Relaxed structures from a DFT study of the gas-phase protolysis Cu(iPr-amd) + N2H4 → Cu(NH2NH) + HiPr-amd; HiPr-amd: N,N'-diisopropylacetamidine, iPr-amd: N,N'-diisopropylacetamidinate

They can include metastable forms and fragments. Learned potentials proposed many of the starting structures.

The reactants' complex (8 C, 1 Cu, 21 H and 4 N atoms, singlet), relaxed in ωB97X-D3(BJ):
34
pbc="F F F"
Cu 1.833 -0.232 -0.358
C -2.015 -0.799 0.826
H -2.297 -1.754 0.358
H -1.964 -0.969 1.913
H -2.814 -0.077 0.631
C -0.665 -0.327 0.311
N 0.387 -1.165 0.394
C 0.274 -2.558 0.786
H -0.539 -2.687 1.523
C -0.026 -3.456 -0.421
H -0.96 -3.154 -0.918
H -0.115 -4.516 -0.129
H 0.788 -3.365 -1.16
C 1.573 -2.987 1.467
H 1.773 -2.358 2.348
H 1.534 -4.042 1.785
H 2.419 -2.869 0.768
N -0.446 0.864 -0.194
C -1.484 1.886 -0.203
H -2.468 1.461 -0.483
C -1.626 2.552 1.172
H -2.382 3.356 1.159
H -0.659 2.986 1.475
H -1.917 1.819 1.941
C -1.147 2.932 -1.267
H -1.944 3.688 -1.352
H -0.213 3.46 -1.005
H -1.014 2.456 -2.252
N 2.156 1.892 -2.006
H 2.474 2.854 -1.964
H 1.23 1.829 -1.583
N 3.022 1.053 -1.22
H 3.716 0.649 -1.839
H 3.516 1.579 -0.502
